Relaxed structures: P63/mmc Nb2AlC(0001) on P-1 In4Sn3O12(001)

14 cells of Nb2AlC(0001) on 3 of In4Sn3O12(001), with [1-210] along [100]; the film is strained by +3.4% and −4.6% in the plane and +0.8% along its normal. The learned potential PET-MAD placed the film on the substrate, for up to three pairs of terminations. DFT then relaxed up to 6 Å on each side of the interface, with the rest of the substrate held and the rest of the film rigid, and the same atoms of each slab alone.

The interface (Al28C28In48Nb56O144Sn36), relaxed in r2SCAN+rVV10:
340
Lattice="6.1776 0 0 -3.0329 18.5506 0 0 0 51.2" pbc="T T F"
O 4.108 0.141 6.829
O 3.097 6.325 6.829
O 2.086 12.508 6.829
Sn 4.193 1.909 7.575
O 2.309 2.599 7.603
Sn 3.182 8.092 7.575
O 1.298 8.782 7.603
Sn 2.171 14.276 7.575
O 0.287 14.966 7.603
O 4.797 3.777 7.725
O 3.786 9.961 7.725
O 2.775 16.144 7.725
In 2.399 4.721 8.006
In 1.388 10.905 8.006
In 0.377 17.088 8.006
O 0.556 5.727 8.385
O -0.455 11.91 8.385
O -1.466 18.094 8.385
In 1.3 1.475 9.169
O 5.33 1.602 9.21
In 0.289 7.658 9.169
O 4.319 7.786 9.21
In -0.722 13.842 9.169
O 3.308 13.969 9.21
Sn -0.599 4.452 9.566
Sn -1.61 10.636 9.566
Sn -2.621 16.82 9.566
O 3.56 5.099 9.735
O 2.549 11.283 9.735
O 1.538 17.466 9.735
O 1.194 3.542 9.83
O 0.183 9.726 9.83
O -0.828 15.909 9.83
O 2.895 1.539 10.687
O 1.884 7.723 10.687
O 0.873 13.906 10.687
O 0.524 0.039 10.796
O -0.487 6.222 10.796
O -1.498 12.406 10.796
Sn 4.699 0.647 10.922
Sn 3.689 6.831 10.922
Sn 2.678 13.014 10.922
O 4.914 3.483 11.32
O 3.903 9.666 11.32
O 2.892 15.85 11.32
In 2.749 3.615 11.376
In 1.738 9.799 11.376
In 0.727 15.982 11.376
O 2.516 5.556 12.17
O 1.505 11.74 12.17
O 0.494 17.924 12.17
In 1.679 0.572 12.475
In 0.668 6.755 12.475
In -0.343 12.938 12.475
O 1.407 2.712 12.74
O 0.396 8.895 12.74
O -0.615 15.079 12.74
O 5.306 1.214 12.809
O 4.295 7.397 12.809
O 3.284 13.581 12.809
Sn -0.502 3.192 13.249
Sn -1.514 9.376 13.249
Sn -2.524 15.559 13.249
O -0.277 5.202 13.628
O -1.288 11.385 13.628
O -2.299 17.569 13.628
O 3.74 3.563 13.874
O 2.729 9.746 13.874
O 1.718 15.93 13.874
In 3.545 5.768 14.063
In 2.534 11.951 14.063
In 1.523 18.135 14.063
O 2.712 0.825 14.382
O 1.701 7.008 14.382
O 0.691 13.192 14.382
O 0.315 2.927 15.135
O -0.696 9.111 15.135
O -1.707 15.294 15.135
Sn 2.403 2.673 15.188
Sn 1.392 8.856 15.188
Sn 0.381 15.04 15.188
In 0.419 5.586 15.671
In -0.592 11.77 15.671
In -1.603 17.953 15.671
O 2.308 4.69 15.848
O 1.297 10.873 15.848
O 0.286 17.057 15.848
O 5.528 0.025 15.852
O 4.517 6.209 15.852
O 3.506 12.392 15.852
O 1.651 1.329 16.745
O 3.86 2.848 16.749
O 0.64 7.512 16.745
O 2.849 9.031 16.749
O -0.371 13.696 16.745
O 1.838 15.215 16.749
In 5.749 1.951 16.926
In 4.738 8.135 16.926
In 3.727 14.318 16.926
Sn 3.765 4.865 17.408
Sn 2.754 11.048 17.408
Sn 1.743 17.232 17.408
O -0.325 4.611 17.462
O -1.336 10.794 17.462
O -2.347 16.977 17.462
O 4.466 0.529 18.214
O 3.455 6.713 18.214
O 2.444 12.896 18.214
In 2.623 1.77 18.534
In 1.612 7.953 18.534
In 0.601 14.136 18.534
O 2.428 3.975 18.723
O 1.417 10.158 18.723
O 0.406 16.342 18.723
O 0.267 2.336 18.969
O -0.744 8.519 18.969
O -1.755 14.703 18.969
Sn 0.493 4.346 19.347
Sn -0.518 10.529 19.347
Sn -1.529 16.712 19.347
O 1.873 0.14 19.788
O 0.862 6.324 19.788
O -0.149 12.507 19.788
O 4.761 4.826 19.857
O 3.75 11.009 19.857
O 2.739 17.193 19.857
In 5.5 0.782 20.122
In 4.489 6.966 20.122
In 3.478 13.149 20.122
O 3.639 1.979 20.434
O 2.628 8.162 20.434
O 1.617 14.346 20.434
In 3.416 3.92 21.204
In 2.405 10.104 21.204
In 1.394 16.287 21.204
O 1.243 4.09 21.268
O 0.232 10.274 21.268
O -0.779 16.457 21.268
Sn 2.484 0.665 21.713
Sn 1.473 6.848 21.713
Sn 0.462 13.032 21.713
O 0.477 1.328 21.816
O -0.534 7.511 21.816
O -1.545 13.695 21.816
O 3.305 6 21.861
O 2.294 12.183 21.861
O 1.283 18.367 21.861
O 4.946 3.953 22.813
O 3.935 10.136 22.813
O 2.924 16.32 22.813
O 2.607 2.441 22.859
O 1.596 8.625 22.859
O 0.585 14.808 22.859
Sn 0.6 3.104 22.961
Sn -0.411 9.287 22.961
Sn -1.422 15.471 22.961
O 0.83 5.862 23.407
O -0.181 12.046 23.407
O -1.192 18.229 23.407
In 4.834 6.032 23.471
In 3.823 12.216 23.471
In 2.812 18.399 23.471
O 5.623 1.79 24.241
O 4.612 7.973 24.241
O 3.601 14.157 24.241
In 3.762 2.986 24.553
In 2.751 9.17 24.553
In 1.74 15.353 24.553
O 3.49 5.126 24.818
O 2.479 11.31 24.818
O 1.468 17.493 24.818
O 1.211 3.628 24.887
O 0.2 9.812 24.887
O -0.811 15.995 24.887
Sn 1.559 5.607 25.344
Sn 0.576 11.794 25.294
Sn -0.464 17.965 25.33
O 2.807 1.432 25.709
O 1.737 7.633 25.688
O 0.781 13.814 25.685
O -0.367 5.96 25.924
O -1.338 12.19 26.028
O -2.411 18.368 25.993
In 0.527 2.018 26.145
In -0.579 8.195 26.099
In -1.491 14.379 26.102
O 3.737 9.434 26.442
O 4.844 3.203 26.463
O 2.815 15.523 26.478
Sn 4.405 5.109 27.169
Sn 3.489 11.252 27.242
O 1.432 11.677 27.183
Sn 2.417 17.398 27.205
O 0.319 17.578 27.218
O 2.313 5.396 27.275
In 3.502 1.894 27.705
O 4.301 7.134 27.693
In 2.373 8.004 27.705
In 1.545 14.011 27.758
O 0.333 8.883 27.856
O -0.531 14.66 27.955
O 1.439 2.014 28.073
O 5.152 0.718 28.19
O 3.423 13.165 28.164
O 3.658 3.756 28.709
O 2.639 9.962 28.759
O 1.727 15.995 28.782
O -2.193 17.495 28.8
O -0.359 5.413 28.88
O -1.274 11.21 28.907
In -0.302 16.533 29.026
In 0.762 10.761 29.053
Sn -0.5 7.537 29.304
Sn -1.152 13.275 29.435
Sn 0.489 1.022 29.613
In 1.848 5.118 29.607
O 1.558 7.284 29.569
O 0.826 12.904 29.607
In 4.877 4.111 30.312
In 3.935 9.63 30.313
O -1.425 15.044 30.429
In 2.985 16.345 30.364
O 0.185 16.882 31.218
O 4.732 0.654 31.342
O 0.689 9.895 31.281
O 2.711 1.863 31.416
O -1.127 12.493 31.424
O -0.543 6.977 31.481
Nb 1.023 7.898 32.537
Nb -1.241 15.921 32.522
Nb 0.1 18.509 32.505
Nb 4.458 2.449 32.575
Nb 1.333 2.597 32.596
Nb 0.51 13.242 32.61
Nb 3.114 18.487 32.616
Nb 2.661 5.214 32.666
Nb -0.373 5.26 32.699
Nb 4.048 7.878 32.664
Nb 2.214 10.505 32.662
Nb -0.834 10.606 32.65
Nb 3.528 13.26 32.684
Nb 1.712 15.894 32.731
C 1.49 0.848 33.831
C 2.835 3.469 33.836
C -0.63 8.776 33.825
C -1.116 14.127 33.827
C 4.559 0.816 33.923
C -0.295 3.469 33.897
C 1.118 6.135 33.885
C 4.186 6.109 33.857
C 2.441 8.824 33.908
C 0.664 11.489 33.852
C 3.719 11.504 33.862
C 1.946 14.148 33.942
C 0.169 16.771 33.916
C 3.306 16.754 33.877
Nb -0.109 1.733 35.137
Nb 2.968 1.733 35.122
Nb 1.227 4.365 35.121
Nb 4.32 4.363 35.122
Nb -0.484 7.033 35.112
Nb 2.603 7.027 35.093
Nb 0.835 9.682 35.108
Nb 3.929 9.707 35.108
Nb -0.94 12.348 35.108
Nb 2.135 12.348 35.118
Nb 3.477 15.003 35.13
Nb -1.387 17.648 35.145
Nb 0.351 14.982 35.158
Nb 1.707 17.634 35.166
Al 1.44 2.622 37.379
Al 4.529 2.622 37.379
Al -0.317 5.272 37.379
Al 2.772 5.272 37.379
Al 1.015 7.923 37.379
Al 4.104 7.923 37.379
Al -0.742 10.573 37.379
Al 2.347 10.573 37.379
Al 0.59 13.223 37.379
Al 3.678 13.223 37.379
Al -1.167 15.873 37.379
Al 1.921 15.873 37.379
Al -2.924 18.523 37.379
Al 0.164 18.523 37.379
Nb -0.054 1.741 39.625
Nb 3.035 1.741 39.625
Nb 1.278 4.391 39.625
Nb 4.366 4.391 39.625
Nb -0.479 7.042 39.625
Nb 2.609 7.042 39.625
Nb 0.852 9.692 39.625
Nb 3.941 9.692 39.625
Nb -0.905 12.342 39.625
Nb 2.184 12.342 39.625
Nb 0.427 14.992 39.625
Nb 3.516 14.992 39.625
Nb -1.33 17.642 39.625
Nb 1.759 17.642 39.625
C 1.542 0.855 40.887
C 4.631 0.855 40.887
C -0.215 3.505 40.887
C 2.874 3.505 40.887
C 1.117 6.155 40.887
C 4.206 6.155 40.887
C -0.64 8.805 40.887
C 2.449 8.805 40.887
C 0.692 11.455 40.887
C 3.781 11.455 40.887
C -1.065 14.105 40.887
C 2.024 14.105 40.887
C 0.267 16.755 40.887
C 3.355 16.755 40.887
Nb 1.384 2.621 42.133
Nb 4.473 2.621 42.133
Nb -0.373 5.271 42.133
Nb 2.716 5.271 42.133
Nb 0.959 7.921 42.133
Nb 4.048 7.921 42.133
Nb -0.798 10.571 42.133
Nb 2.291 10.571 42.133
Nb 0.534 13.221 42.133
Nb 3.622 13.221 42.133
Nb -1.223 15.871 42.133
Nb 1.865 15.871 42.133
Nb -2.98 18.521 42.133
Nb 0.108 18.521 42.133
Al -0.116 1.745 44.366
Al 2.972 1.745 44.366
Al 1.215 4.395 44.366
Al 4.304 4.395 44.366
Al -0.542 7.045 44.366
Al 2.547 7.045 44.366
Al 0.79 9.695 44.366
Al 3.879 9.695 44.366
Al -0.967 12.345 44.366
Al 2.122 12.345 44.366
Al 0.365 14.995 44.366
Al 3.454 14.995 44.366
Al -1.392 17.646 44.366
Al 1.696 17.646 44.366
